Relaxed structures: La2NiCu3Si4

In La2NiCu3Si4, one Cu atom in 9 (site 1 of 3) was replaced by Fe, Zn or Pt. All runs used one cell of 30 atoms, in which the atoms and the lattice relaxed.

La2NiCu3Si4 (P-4m2), relaxed in PBEsol:
{"group": "P-4m2", "cell": {"a": 4.108, "c": 9.711}, "sites": [["Cu", "1b", 0.5, 0.5, 0], ["Cu", "1c", 0.5, 0.5, 0.5], ["Cu", "1d", 0, 0, 0.5], ["La", "2g", 0, 0.5, 0.7518], ["Ni", "1a", 0, 0, 0], ["Si", "2g", 0, 0.5, 0.1191], ["Si", "2g", 0, 0.5, 0.3718]]}

La2NiCu3Si4 (started in P-4m2), relaxed in r2SCAN:
{"group": "C222", "cell": {"a": 5.863, "b": 5.865, "c": 9.784}, "sites": [["Cu", "2b", 0, 0.5, 0], ["Cu", "2c", 0, 0.5, 0.5], ["Cu", "2d", 0, 0, 0.5], ["La", "4k", 0.25, 0.25, 0.2482], ["Ni", "2a", 0, 0, 0], ["Si", "4k", 0.25, 0.25, 0.6281], ["Si", "4k", 0.25, 0.25, 0.8813]]}

Fe substituting for Cu (site 1 of 3) in La2NiCu3Si4 (P-4m2), 1 in 9, spin-polarized, relaxed in PBEsol:
{"group": "C222", "cell": {"a": 5.785, "b": 17.41, "c": 9.724}, "sites": [["Cu", "2c", 0, 0.5, 0.5], ["Cu", "2d", 0, 0, 0.5], ["Cu", "4g", 0, 0.1646, 0], ["Cu", "4h", 0, 0.1671, 0.5], ["Cu", "4h", 0, 0.3321, 0.5], ["Fe", "2b", 0, 0.5, 0], ["La", "4k", 0.25, 0.25, 0.7538], ["La", "8l", 0.2494, 0.4166, 0.2487], ["Ni", "2a", 0, 0, 0], ["Ni", "4g", 0, 0.3365, 0], ["Si", "4k", 0.25, 0.25, 0.1174], ["Si", "4k", 0.25, 0.25, 0.3703], ["Si", "8l", 0.2427, 0.4196, 0.8825], ["Si", "8l", 0.2499, 0.0838, 0.6275]]}

Fe substituting for Cu (site 1 of 3) in La2NiCu3Si4 (P-4m2), 1 in 9, spin-polarized, relaxed in r2SCAN (doubtful):
{"group": "C222", "cell": {"a": 5.864, "b": 17.567, "c": 9.795}, "sites": [["Cu", "2c", 0, 0.5, 0.5], ["Cu", "2d", 0, 0, 0.5], ["Cu", "4g", 0, 0.1669, 0], ["Cu", "4h", 0, 0.1663, 0.5], ["Cu", "4h", 0, 0.333, 0.5], ["Fe", "2b", 0, 0.5, 0], ["La", "4k", 0.25, 0.25, 0.752], ["La", "8l", 0.2498, 0.0835, 0.2487], ["Ni", "2a", 0, 0, 0], ["Ni", "4g", 0, 0.3334, 0], ["Si", "4k", 0.25, 0.25, 0.1199], ["Si", "4k", 0.25, 0.25, 0.372], ["Si", "8l", 0.2452, 0.4181, 0.8835], ["Si", "8l", 0.2496, 0.4167, 0.6279]]}

Zn substituting for Cu (site 1 of 3) in La2NiCu3Si4 (P-4m2), 1 in 9, relaxed in PBEsol:
{"group": "C222", "cell": {"a": 5.808, "b": 17.443, "c": 9.748}, "sites": [["Cu", "2c", 0, 0.5, 0.5], ["Cu", "2d", 0, 0, 0.5], ["Cu", "4g", 0, 0.1675, 0], ["Cu", "4h", 0, 0.1671, 0.5], ["Cu", "4h", 0, 0.3328, 0.5], ["La", "4k", 0.25, 0.25, 0.7511], ["La", "8l", 0.2496, 0.4167, 0.2498], ["Ni", "2a", 0, 0, 0], ["Ni", "4g", 0, 0.3335, 0], ["Si", "4k", 0.25, 0.25, 0.1195], ["Si", "4k", 0.25, 0.25, 0.3716], ["Si", "8l", 0.2438, 0.0854, 0.8771], ["Si", "8l", 0.2498, 0.0835, 0.6265], ["Zn", "2b", 0, 0.5, 0]]}

Zn substituting for Cu (site 1 of 3) in La2NiCu3Si4 (P-4m2), 1 in 9, relaxed in r2SCAN:
{"group": "C222", "cell": {"a": 5.864, "b": 17.611, "c": 9.82}, "sites": [["Cu", "2c", 0, 0.5, 0.5], ["Cu", "2d", 0, 0, 0.5], ["Cu", "4g", 0, 0.1674, 0], ["Cu", "4h", 0, 0.1671, 0.5], ["Cu", "4h", 0, 0.3328, 0.5], ["La", "4k", 0.25, 0.25, 0.7512], ["La", "8l", 0.2497, 0.4167, 0.2499], ["Ni", "2a", 0, 0, 0], ["Ni", "4g", 0, 0.3334, 0], ["Si", "4k", 0.25, 0.25, 0.119], ["Si", "4k", 0.25, 0.25, 0.3717], ["Si", "8l", 0.2441, 0.0853, 0.8774], ["Si", "8l", 0.2498, 0.0835, 0.6266], ["Zn", "2b", 0, 0.5, 0]]}

Pt substituting for Cu (site 1 of 3) in La2NiCu3Si4 (P-4m2), 1 in 9, relaxed in PBEsol:
{"group": "C222", "cell": {"a": 5.823, "b": 17.442, "c": 9.754}, "sites": [["Cu", "2c", 0, 0.5, 0.5], ["Cu", "2d", 0, 0, 0.5], ["Cu", "4g", 0, 0.1661, 0], ["Cu", "4h", 0, 0.1678, 0.5], ["Cu", "4h", 0, 0.332, 0.5], ["La", "4k", 0.25, 0.25, 0.7517], ["La", "8l", 0.2498, 0.416, 0.2518], ["Ni", "2a", 0, 0, 0], ["Ni", "4g", 0, 0.3363, 0], ["Pt", "2b", 0, 0.5, 0], ["Si", "4k", 0.25, 0.25, 0.1172], ["Si", "4k", 0.25, 0.25, 0.3704], ["Si", "8l", 0.2443, 0.0843, 0.8777], ["Si", "8l", 0.2498, 0.0839, 0.6265]]}

Pt substituting for Cu (site 1 of 3) in La2NiCu3Si4 (P-4m2), 1 in 9, relaxed in r2SCAN:
{"group": "C222", "cell": {"a": 5.88, "b": 17.607, "c": 9.82}, "sites": [["Cu", "2c", 0, 0.5, 0.5], ["Cu", "2d", 0, 0, 0.5], ["Cu", "4g", 0, 0.1661, 0], ["Cu", "4h", 0, 0.1676, 0.5], ["Cu", "4h", 0, 0.3322, 0.5], ["La", "4k", 0.25, 0.25, 0.7516], ["La", "8l", 0.2499, 0.0841, 0.2519], ["Ni", "2a", 0, 0, 0], ["Ni", "4g", 0, 0.3362, 0], ["Pt", "2b", 0, 0.5, 0], ["Si", "4k", 0.25, 0.25, 0.1172], ["Si", "4k", 0.25, 0.25, 0.3709], ["Si", "8l", 0.2451, 0.0842, 0.8788], ["Si", "8l", 0.2498, 0.0838, 0.6269]]}
